Relaxed structures from a DFT study of P on Si's site next to a vacancy of C in SiC (P63mc)

They can include metastable forms and reference structures, such as a clean host or a free molecule. Learned potentials proposed many of the starting structures, and made any amorphous part.

A periodic cell (C199PSi199, net moment 1 μB), relaxed in r2SCAN:
399
Lattice="15.3893 0 0 -7.6947 13.3275 0 0 0 20.1545" pbc="T T T"
Si 3.076 -0.001 0.002
Si 6.157 0.001 0
Si 9.234 0.001 0
Si 12.309 0 0
Si 15.385 0 0.002
Si -1.541 2.667 0.001
Si 1.537 2.667 0.001
Si 4.618 2.667 0
Si 7.696 2.667 0.001
Si 10.773 2.666 -0.001
Si -3.077 5.332 -0.001
Si -0.001 5.332 -0.001
Si 3.077 5.331 -0.001
Si 6.156 5.331 0
Si 9.234 5.331 -0.001
Si -4.617 7.995 0.001
Si -1.539 7.996 -0.001
Si 1.538 7.996 -0.002
Si 4.616 7.996 -0.001
Si 7.693 7.995 0
Si -3.078 10.66 0.001
Si -0.001 10.662 -0.001
Si 3.076 10.662 -0.001
Si 6.153 10.661 0
Si 9.231 10.659 0.002
C 3.077 0 1.888
C 6.158 0 1.888
C 9.234 0 1.889
C 12.31 0 1.889
C 15.386 0 1.889
C -1.54 2.667 1.89
C 1.538 2.667 1.888
C 4.618 2.667 1.888
C 7.696 2.667 1.889
C 10.773 2.666 1.889
C -3.077 5.332 1.889
C -0.001 5.332 1.889
C 3.077 5.332 1.888
C 6.156 5.332 1.889
C 9.234 5.332 1.889
C -4.617 7.996 1.89
C -1.539 7.996 1.889
C 1.538 7.996 1.889
C 4.616 7.996 1.889
C 7.694 7.995 1.889
C -3.077 10.66 1.888
C 0 10.662 1.888
C 3.077 10.662 1.889
C 6.153 10.661 1.888
C 9.232 10.66 1.889
Si -0.001 1.778 2.517
Si 3.078 1.779 2.513
Si 6.157 1.778 2.516
Si 9.235 1.777 2.519
Si 12.311 1.777 2.52
Si -1.539 4.443 2.52
Si 1.538 4.444 2.517
Si 4.617 4.445 2.517
Si 7.695 4.444 2.519
Si 10.773 4.443 2.519
Si -3.078 7.108 2.52
Si -0.001 7.108 2.52
Si 3.077 7.108 2.519
Si 6.155 7.108 2.519
Si 9.233 7.108 2.52
Si -4.617 9.773 2.517
Si -1.538 9.773 2.517
Si 1.538 9.773 2.519
Si 4.615 9.773 2.519
Si 7.692 9.772 2.517
Si -6.158 12.438 2.513
Si -3.076 12.438 2.513
Si 0.002 12.439 2.517
Si 3.077 12.439 2.519
Si 6.153 12.438 2.517
C 0 1.777 4.412
C 3.079 1.78 4.404
C 6.158 1.778 4.41
C 9.235 1.778 4.415
C 12.312 1.777 4.416
C -1.538 4.443 4.416
C 1.539 4.445 4.412
C 4.617 4.446 4.411
C 7.696 4.444 4.415
C 10.774 4.444 4.416
C -3.077 7.109 4.416
C -0.001 7.108 4.417
C 3.077 7.108 4.415
C 6.155 7.108 4.415
C 9.234 7.109 4.416
C -4.617 9.774 4.412
C -1.537 9.773 4.412
C 1.539 9.773 4.415
C 4.615 9.773 4.415
C 7.691 9.772 4.411
C -6.158 12.438 4.405
C -3.075 12.439 4.404
C 0.003 12.438 4.411
C 3.078 12.439 4.415
C 6.153 12.437 4.411
Si 3.078 0.001 5.014
Si 6.159 -0.001 5.027
Si 9.234 0.001 5.037
Si 12.311 0 5.038
Si -1.538 2.666 5.038
Si 1.54 2.668 5.028
Si 4.617 2.669 5.027
Si 7.696 2.667 5.036
Si 10.774 2.666 5.038
Si -3.077 5.332 5.04
Si 0 5.331 5.04
Si 3.078 5.332 5.036
Si 6.156 5.332 5.037
Si 9.235 5.332 5.038
Si -4.616 7.998 5.038
Si -1.539 7.997 5.04
Si 1.538 7.997 5.039
Si 4.616 7.996 5.038
Si 7.694 7.997 5.037
Si -3.075 10.662 5.028
Si 0 10.662 5.036
Si 3.077 10.662 5.038
Si 6.154 10.661 5.036
Si 9.23 10.661 5.027
Si 7.692 13.325 5.027
C 3.079 0.001 6.893
C 6.159 -0.001 6.913
C 9.234 0.002 6.927
C 12.312 0 6.928
C -1.535 2.665 6.929
C 1.543 2.666 6.915
C 4.618 2.669 6.913
C 7.697 2.667 6.925
C 10.776 2.667 6.928
C -3.076 5.333 6.93
C 0.001 5.329 6.931
C 3.079 5.33 6.927
C 6.157 5.331 6.927
C 9.236 5.333 6.928
C -4.615 8 6.928
C -1.54 7.999 6.931
C 1.538 7.996 6.929
C 4.616 7.996 6.928
C 7.695 7.997 6.928
C -3.076 10.665 6.915
C -0.001 10.664 6.927
C 3.076 10.662 6.928
C 6.153 10.661 6.926
C 9.228 10.662 6.913
C 7.692 13.323 6.913
Si 1.542 0.883 7.517
Si 4.615 0.888 7.518
Si 7.693 11.55 7.549
Si -4.62 11.556 7.517
Si 7.693 0.891 7.553
Si 10.773 0.89 7.558
Si 13.854 0.887 7.555
Si 0.007 3.549 7.559
Si 3.08 3.551 7.551
Si 6.156 3.552 7.553
Si 9.237 3.556 7.557
Si 12.316 3.555 7.56
Si -1.537 6.221 7.562
Si 1.54 6.219 7.559
Si 4.617 6.218 7.557
Si 7.696 6.22 7.558
Si 10.775 6.223 7.56
Si -3.079 8.894 7.559
Si 0 8.887 7.559
Si 3.077 8.885 7.558
Si 6.155 8.884 7.557
Si 9.234 8.889 7.554
Si -1.54 11.554 7.551
Si 1.538 11.552 7.557
Si 4.615 11.55 7.557
C 1.571 0.859 9.406
C 4.583 0.869 9.405
C 7.684 0.892 9.45
C 3.083 3.546 9.45
C 6.153 3.543 9.45
C 7.69 11.548 9.448
C -4.626 11.593 9.406
C -1.544 11.56 9.45
C 10.774 0.89 9.454
C 13.864 0.885 9.452
C 0.02 3.535 9.46
C 9.239 3.557 9.453
C 12.321 3.555 9.456
C -1.533 6.223 9.459
C 1.543 6.217 9.454
C 4.617 6.216 9.453
C 7.696 6.22 9.454
C 10.778 6.228 9.456
C -3.085 8.912 9.46
C -0.001 8.89 9.454
C 3.076 8.884 9.454
C 6.154 8.884 9.453
C 9.237 8.899 9.452
C 4.614 11.55 9.453
C 1.535 11.553 9.453
Si 6.143 0.003 10.076
Si 9.229 0.003 10.077
Si 12.315 -0.001 10.077
Si 1.566 2.635 10.082
Si -1.528 2.661 10.081
Si 4.612 2.653 10.076
Si 7.699 2.668 10.076
Si 10.779 2.668 10.078
Si -3.072 5.334 10.08
Si 0.009 5.322 10.079
Si 3.08 5.324 10.076
Si 6.156 5.326 10.077
Si 9.239 5.336 10.078
Si -4.616 8.009 10.081
Si -1.543 8.01 10.079
Si 1.537 7.996 10.076
Si 4.615 7.993 10.077
Si 7.695 8 10.077
Si -6.161 10.678 10.076
Si -3.091 10.701 10.082
Si -0.006 10.668 10.076
Si 3.074 10.662 10.077
Si 6.151 10.659 10.077
Si -7.684 13.316 10.076
P -4.622 13.324 10.076
C 6.149 0.026 11.962
C 9.229 0.005 11.966
C 1.605 2.554 11.97
C 4.636 2.648 11.962
C -1.521 2.658 11.969
C 7.715 2.678 11.964
C 10.785 2.669 11.967
C -3.069 5.336 11.968
C 0.017 5.307 11.968
C 3.082 5.315 11.965
C 6.158 5.325 11.966
C 9.242 5.34 11.966
C -4.615 8.015 11.969
C -1.552 8.024 11.968
C 1.535 7.995 11.965
C 4.611 7.99 11.966
C 7.692 7.995 11.965
C -0.012 10.674 11.965
C 3.069 10.661 11.966
C 6.146 10.657 11.966
C 9.222 10.663 11.964
C -3.141 10.776 11.97
C 4.614 13.326 11.965
C 7.691 13.317 11.964
Si 0.019 1.754 12.601
Si 6.181 1.792 12.594
Si 9.244 1.782 12.597
Si 12.321 1.776 12.598
Si -1.532 4.436 12.597
Si 1.571 4.388 12.599
Si 4.617 4.426 12.597
Si 7.704 4.449 12.597
Si 10.78 4.447 12.597
Si -3.08 7.118 12.597
Si 0 7.108 12.597
Si 3.073 7.098 12.597
Si 6.152 7.104 12.596
Si 9.237 7.117 12.597
Si -4.628 9.802 12.601
Si -1.57 9.829 12.599
Si 1.527 9.775 12.597
Si 4.607 9.768 12.597
Si 7.685 9.774 12.599
Si -6.168 12.431 12.645
Si -0.015 12.449 12.597
Si 3.072 12.439 12.596
Si 6.151 12.431 12.599
Si 3.198 1.601 12.657
Si -3.173 12.632 12.656
C 0.004 1.769 14.497
C 3.086 1.771 14.539
C 6.162 1.781 14.494
C 9.237 1.779 14.492
C 12.314 1.776 14.493
C -1.538 4.44 14.492
C 1.543 4.429 14.492
C 4.618 4.435 14.493
C 7.698 4.445 14.492
C 10.775 4.444 14.492
C -3.08 7.111 14.492
C -0.003 7.107 14.49
C 3.074 7.102 14.492
C 6.153 7.105 14.492
C 9.234 7.111 14.493
C -4.622 9.781 14.497
C -1.549 9.784 14.492
C 1.532 9.774 14.492
C 4.611 9.771 14.492
C 7.69 9.771 14.494
C -6.174 12.429 14.54
C -3.08 12.449 14.539
C -0.006 12.445 14.492
C 3.074 12.439 14.492
C 6.15 12.437 14.494
Si 6.155 0.007 15.129
Si 9.231 0.002 15.115
Si 12.308 -0.001 15.116
Si -1.535 2.662 15.116
Si 1.543 2.657 15.124
Si 4.623 2.662 15.13
Si 7.699 2.668 15.117
Si 10.776 2.667 15.116
Si -3.076 5.333 15.115
Si 0.002 5.326 15.111
Si 3.079 5.323 15.115
Si 6.156 5.328 15.115
Si 9.236 5.333 15.116
Si -4.618 8.002 15.116
Si -1.542 8.001 15.111
Si 1.536 7.995 15.114
Si 4.613 7.993 15.115
Si 7.692 7.994 15.116
Si -3.084 10.671 15.124
Si -0.006 10.667 15.115
Si 3.073 10.661 15.115
Si 6.151 10.66 15.117
Si 9.224 10.656 15.133
Si 7.684 13.323 15.133
Si -4.624 13.324 15.158
C 6.158 0.005 17.016
C 9.232 0.001 17.005
C 12.309 0 17.006
C 15.382 0.001 17.019
C -1.539 2.665 17.006
C 1.536 2.663 17.014
C 4.621 2.665 17.016
C 7.697 2.667 17.007
C 10.774 2.666 17.005
C -3.077 5.332 17.004
C 0.001 5.33 17.002
C 3.078 5.328 17.004
C 6.156 5.33 17.005
C 9.235 5.332 17.005
C -4.618 7.997 17.006
C -1.54 7.999 17.002
C 1.537 7.996 17.003
C 4.615 7.995 17.004
C 7.693 7.995 17.006
C -3.082 10.661 17.014
C -0.003 10.664 17.004
C 3.075 10.662 17.004
C 6.153 10.661 17.006
C 9.23 10.656 17.019
C -4.623 13.324 17.036
Si 1.533 0.888 17.649
Si 4.616 0.889 17.647
Si 7.696 0.891 17.64
Si 10.771 0.889 17.635
Si 13.846 0.89 17.641
Si -0.001 3.554 17.637
Si 3.077 3.552 17.638
Si 6.158 3.554 17.64
Si 9.235 3.555 17.636
Si 12.312 3.555 17.635
Si -1.538 6.221 17.632
Si 1.539 6.218 17.633
Si 4.616 6.218 17.634
Si 7.694 6.219 17.635
Si 10.773 6.22 17.635
Si -3.079 8.885 17.637
Si -0.001 8.886 17.633
Si 3.076 8.884 17.634
Si 6.154 8.883 17.635
Si 9.232 8.881 17.641
Si -4.62 11.546 17.649
Si 7.691 11.549 17.641
Si -1.541 11.552 17.638
Si 1.537 11.552 17.634
Si 4.614 11.55 17.635
C 1.535 0.889 19.54
C 4.617 0.889 19.538
C 7.696 0.89 19.534
C 10.772 0.889 19.531
C 13.846 0.89 19.535
C -0.002 3.555 19.533
C 3.077 3.554 19.533
C 6.158 3.555 19.534
C 9.235 3.555 19.531
C 12.311 3.555 19.531
C -1.539 6.22 19.529
C 1.538 6.219 19.53
C 4.617 6.219 19.53
C 7.695 6.219 19.531
C 10.773 6.219 19.531
C -3.078 8.883 19.533
C -0.001 8.885 19.53
C 3.077 8.885 19.53
C 6.155 8.884 19.531
C 9.232 8.882 19.535
C -4.619 11.547 19.54
C 7.692 11.549 19.535
C -1.54 11.551 19.533
C 1.538 11.551 19.53
C 4.615 11.551 19.531

A periodic cell (C199PSi199, charge -1), relaxed in r2SCAN:
399
Lattice="15.3893 0 0 -7.6947 13.3275 0 0 0 20.1545" pbc="T T T"
Si 3.078 0.011 -0.001
Si -1.495 2.636 0.02
Si 10.799 2.648 0.012
Si 4.622 2.658 0
Si 7.707 2.656 0.003
Si -3.064 5.321 0.006
Si 0.006 5.335 0.004
Si 3.083 5.332 0.003
Si 6.161 5.321 0
Si 9.244 5.318 0.002
Si -1.541 8.001 0
Si 1.542 7.999 0.002
Si 4.621 7.987 0.002
Si 10.773 7.988 -0.002
Si 6.169 10.644 0.001
Si 0 10.664 0
Si 3.089 10.659 0.005
Si -1.534 13.326 0.001
Si 1.564 13.321 0.007
Si 4.68 13.307 0.032
Si -7.53 13.247 0.063
C 2.981 0.027 1.868
C 6.131 0 1.889
C -1.483 2.677 1.928
C 1.519 2.719 1.913
C 4.605 2.669 1.888
C 7.702 2.657 1.892
C 10.809 2.65 1.901
C -3.074 5.336 1.894
C 3.077 5.342 1.891
C 6.155 5.319 1.889
C 9.242 5.317 1.891
C -0.002 5.357 1.894
C -1.55 8.013 1.889
C 1.535 8.007 1.892
C 4.606 7.977 1.89
C 7.689 7.964 1.884
C 10.76 8.007 1.887
C 6.128 10.594 1.885
C -3.108 10.678 1.881
C -0.011 10.669 1.889
C 3.077 10.66 1.893
C 9.174 10.657 1.855
C 1.562 13.323 1.895
C 4.719 13.304 1.916
Si -6.59 12.532 2.289
P 0.046 1.778 2.543
Si 3.054 1.771 2.511
Si 6.146 1.776 2.516
Si 9.25 1.771 2.522
Si 12.357 1.75 2.539
Si 4.611 4.441 2.518
Si 7.697 4.435 2.519
Si 10.784 4.434 2.523
Si -1.528 4.465 2.535
Si 1.537 4.48 2.529
Si -3.09 7.124 2.518
Si -0.009 7.131 2.521
Si 3.073 7.111 2.521
Si 6.15 7.095 2.516
Si 9.23 7.101 2.515
Si 7.678 9.748 2.5
Si -4.667 9.813 2.502
Si -1.565 9.795 2.516
Si 1.532 9.785 2.52
Si 4.608 9.753 2.518
Si -0.009 12.444 2.519
Si 3.126 12.435 2.529
Si -3.164 12.459 2.506
Si 6.31 12.345 2.604
C -0.008 1.833 4.419
C 3.062 1.794 4.408
C 6.146 1.783 4.412
C 9.232 1.78 4.418
C 12.317 1.777 4.431
C 4.609 4.448 4.416
C 7.691 4.443 4.415
C 10.771 4.445 4.419
C -1.548 4.467 4.425
C 1.532 4.466 4.421
C -3.092 7.125 4.415
C -0.011 7.124 4.418
C 3.069 7.115 4.418
C 6.147 7.107 4.415
C 9.225 7.11 4.412
C -4.644 9.795 4.401
C -1.557 9.788 4.412
C 1.528 9.783 4.417
C 4.603 9.769 4.419
C 7.674 9.772 4.404
C -0.015 12.447 4.414
C 3.069 12.442 4.423
C -6.223 12.477 4.354
C -3.111 12.452 4.403
C 6.118 12.423 4.488
Si 3.019 0.003 4.994
Si 6.13 0.004 5.026
Si 9.224 0.001 5.036
Si 15.367 0.007 5.034
Si -1.55 2.695 5.048
Si 1.539 2.693 5.044
Si 4.604 2.668 5.032
Si 7.688 2.666 5.035
Si 10.772 2.667 5.041
Si -3.089 5.349 5.041
Si -0.007 5.349 5.045
Si 3.074 5.342 5.041
Si 6.15 5.333 5.036
Si 9.229 5.335 5.036
Si -1.553 8.013 5.035
Si 1.531 8.007 5.039
Si 4.61 7.998 5.039
Si 7.686 8.003 5.032
Si 10.754 8.019 5.028
Si -3.105 10.678 5.024
Si -0.014 10.671 5.035
Si 3.072 10.665 5.04
Si 9.199 10.708 4.99
Si 6.139 10.655 5.055
Si 4.604 13.321 5.061
C 3.057 0.009 6.908
C 6.142 0.004 6.92
C 9.224 0.004 6.929
C 12.296 0.009 6.948
C 15.373 0.021 6.933
C -1.547 2.678 6.936
C 1.532 2.677 6.932
C 4.609 2.67 6.924
C 7.688 2.668 6.927
C 10.766 2.67 6.932
C -0.007 5.342 6.933
C 3.073 5.338 6.931
C 6.151 5.333 6.928
C 9.228 5.335 6.927
C 12.303 5.341 6.93
C -1.548 8.006 6.927
C 1.532 8.003 6.93
C 4.611 7.998 6.931
C 7.687 7.999 6.925
C 10.762 8.008 6.921
C -3.092 10.671 6.919
C -0.01 10.668 6.926
C 3.071 10.666 6.931
C 6.146 10.657 6.944
C 9.217 10.677 6.906
Si 4.599 0.89 7.544
Si 9.222 8.901 7.544
Si -4.635 11.562 7.54
Si 1.529 0.895 7.554
Si 7.683 0.89 7.554
Si 10.762 0.894 7.566
Si 13.839 0.898 7.565
Si -0.006 3.563 7.561
Si 3.073 3.56 7.558
Si 6.149 3.556 7.555
Si 9.227 3.558 7.557
Si 12.303 3.563 7.562
Si -1.547 6.23 7.559
Si 1.534 6.227 7.56
Si 4.613 6.223 7.559
Si 7.69 6.224 7.555
Si 10.764 6.23 7.555
Si -3.089 8.896 7.551
Si -0.008 8.892 7.557
Si 3.073 8.89 7.559
Si 6.151 8.886 7.564
Si -1.552 11.556 7.55
Si 1.531 11.555 7.557
Si 4.61 11.555 7.564
Si 7.685 11.562 7.551
C 4.61 0.891 9.446
C -3.083 8.89 9.449
C 9.228 8.891 9.446
C -4.624 11.555 9.444
C -1.545 11.554 9.449
C 1.534 0.894 9.453
C 7.689 0.89 9.452
C 10.765 0.893 9.461
C 13.843 0.895 9.461
C -0.004 3.559 9.457
C 3.075 3.558 9.455
C 6.152 3.555 9.452
C 9.23 3.557 9.455
C 12.306 3.559 9.458
C -1.544 6.225 9.455
C 1.536 6.224 9.456
C 4.614 6.221 9.455
C 7.692 6.221 9.453
C 10.768 6.224 9.453
C -0.004 8.889 9.454
C 3.075 8.888 9.456
C 6.152 8.885 9.459
C 1.534 11.554 9.455
C 4.611 11.554 9.46
C 7.689 11.557 9.451
Si 3.073 0.003 10.07
Si 6.15 0.003 10.072
Si 9.228 0.003 10.08
Si 12.306 0.004 10.081
Si 15.385 0.005 10.075
Si 1.536 2.669 10.077
Si 4.614 2.666 10.073
Si 7.691 2.667 10.076
Si 10.768 2.669 10.081
Si 13.846 2.67 10.081
Si -0.004 5.336 10.078
Si 3.076 5.334 10.077
Si 6.154 5.332 10.076
Si 9.231 5.333 10.076
Si 12.307 5.336 10.078
Si -1.544 8.002 10.075
Si 1.535 8 10.078
Si 4.614 7.998 10.078
Si 7.693 7.999 10.074
Si 10.767 8.002 10.072
Si -3.085 10.667 10.069
Si -0.005 10.666 10.075
Si 3.074 10.665 10.079
Si 6.153 10.665 10.076
Si 9.229 10.667 10.07
C 0 0.001 11.965
C 3.078 0 11.961
C 6.156 0.001 11.963
C 9.234 0 11.97
C 12.311 0.001 11.97
C -1.54 2.667 11.97
C 1.538 2.667 11.966
C 4.617 2.665 11.964
C 7.696 2.665 11.967
C 10.773 2.666 11.971
C -3.078 5.331 11.969
C -0.002 5.333 11.968
C 3.078 5.332 11.965
C 6.156 5.33 11.966
C 9.234 5.33 11.967
C -4.617 7.996 11.963
C -1.54 7.998 11.966
C 1.538 7.998 11.967
C 4.616 7.996 11.966
C 7.695 7.995 11.964
C -6.156 10.662 11.961
C -3.079 10.663 11.96
C -0.001 10.664 11.966
C 3.076 10.664 11.968
C 6.155 10.662 11.965
Si 0 1.777 12.597
Si 3.079 1.777 12.594
Si 6.156 1.777 12.597
Si 9.235 1.777 12.601
Si 12.313 1.776 12.604
Si -1.539 4.442 12.602
Si 1.539 4.444 12.595
Si 4.617 4.442 12.596
Si 7.696 4.442 12.598
Si 10.774 4.442 12.601
Si -3.078 7.108 12.597
Si -0.001 7.109 12.598
Si 3.077 7.108 12.597
Si 6.156 7.107 12.596
Si 9.234 7.107 12.596
Si -4.616 9.773 12.592
Si -1.54 9.775 12.595
Si 1.538 9.775 12.598
Si 4.616 9.773 12.596
Si 7.695 9.773 12.594
Si -6.155 12.439 12.592
Si -3.077 12.439 12.592
Si 0 12.44 12.598
Si 3.08 12.44 12.603
Si 6.157 12.439 12.597
C 0.005 1.774 14.491
C 3.082 1.776 14.487
C 6.16 1.776 14.493
C 9.24 1.775 14.498
C 12.318 1.773 14.5
C -1.534 4.437 14.499
C 1.542 4.444 14.488
C 4.619 4.441 14.491
C 7.699 4.439 14.493
C 10.778 4.438 14.497
C -3.073 7.103 14.493
C 0.002 7.107 14.493
C 3.079 7.106 14.492
C 6.158 7.104 14.49
C 9.238 7.103 14.491
C -4.611 9.768 14.485
C -1.535 9.772 14.491
C 1.542 9.773 14.494
C 4.617 9.769 14.488
C 7.698 9.769 14.487
C -6.15 12.435 14.485
C -3.071 12.436 14.486
C 0.007 12.438 14.494
C 3.086 12.438 14.5
C 6.161 12.435 14.491
Si -1.53 2.657 15.128
Si 1.543 2.667 15.11
Si 4.619 2.663 15.116
Si 7.7 2.662 15.12
Si 10.781 2.661 15.126
Si -3.072 5.325 15.122
Si 0.004 5.329 15.118
Si 3.08 5.329 15.116
Si 6.159 5.328 15.116
Si 9.238 5.327 15.119
Si -4.612 7.992 15.114
Si -1.536 7.995 15.117
Si 1.542 7.995 15.117
Si 4.619 7.994 15.115
Si 7.698 7.992 15.113
Si -6.149 10.657 15.109
Si -3.075 10.66 15.114
Si 0.003 10.661 15.118
Si 3.083 10.66 15.119
Si 6.157 10.656 15.111
Si -7.687 13.323 15.115
Si -4.61 13.323 15.109
Si -1.533 13.325 15.116
Si 1.547 13.326 15.123
Si 4.63 13.324 15.129
C -1.523 2.65 17.021
C 1.545 2.671 16.989
C 4.622 2.663 17.004
C 7.704 2.66 17.009
C 10.787 2.657 17.017
C -3.068 5.32 17.012
C 0.006 5.329 17.007
C 3.082 5.328 17.005
C 6.161 5.324 17.004
C 9.242 5.322 17.007
C -4.609 7.986 17
C -1.534 7.994 17.005
C 1.543 7.995 17.006
C 4.62 7.99 17.003
C 7.699 7.987 16.999
C -6.145 10.649 16.988
C -3.073 10.658 17.001
C 0.006 10.66 17.006
C 3.085 10.658 17.008
C 6.156 10.65 16.99
C -7.675 13.316 16.996
C -4.603 13.321 16.988
C -1.528 13.324 17.003
C 1.555 13.324 17.013
C 4.641 13.322 17.022
Si 1.558 0.892 17.615
Si 4.624 0.883 17.635
Si 7.706 0.882 17.641
Si 3.081 3.55 17.637
Si 6.162 3.547 17.638
Si 9.246 3.544 17.643
Si 0.011 3.551 17.638
Si -1.533 6.217 17.639
Si 1.545 6.218 17.638
Si 4.622 6.214 17.636
Si 7.701 6.211 17.636
Si 10.781 6.211 17.639
Si -3.075 8.882 17.635
Si 0.004 8.884 17.637
Si 3.084 8.881 17.638
Si 6.162 8.878 17.634
Si 9.24 8.874 17.629
Si -4.616 11.548 17.631
Si -1.536 11.548 17.636
Si 1.547 11.546 17.641
Si 4.629 11.542 17.642
Si 7.701 11.531 17.619
Si 10.797 0.878 17.653
Si 13.891 0.867 17.672
Si 12.331 3.54 17.651
C 1.589 0.915 19.473
C 4.634 0.885 19.524
C 7.713 0.879 19.537
C 6.165 3.545 19.532
C 9.253 3.539 19.538
C 0.014 3.557 19.535
C 3.084 3.556 19.538
C -1.533 6.22 19.534
C 1.544 6.222 19.533
C 4.622 6.211 19.53
C 7.703 6.202 19.529
C 10.785 6.205 19.533
C -3.078 8.884 19.528
C 0.002 8.885 19.532
C 3.083 8.881 19.533
C 6.159 8.866 19.526
C 9.241 8.858 19.515
C -1.539 11.548 19.53
C 1.547 11.545 19.535
C 4.631 11.538 19.536
C 7.7 11.498 19.479
C -4.624 11.55 19.523
C 10.814 0.871 19.55
C 13.932 0.85 19.593
C 12.343 3.533 19.553
Si 1.545 2.66 20.15
Si 9.222 10.639 20.141
Si -3.091 10.668 20.15
Si 7.7 7.98 20.15
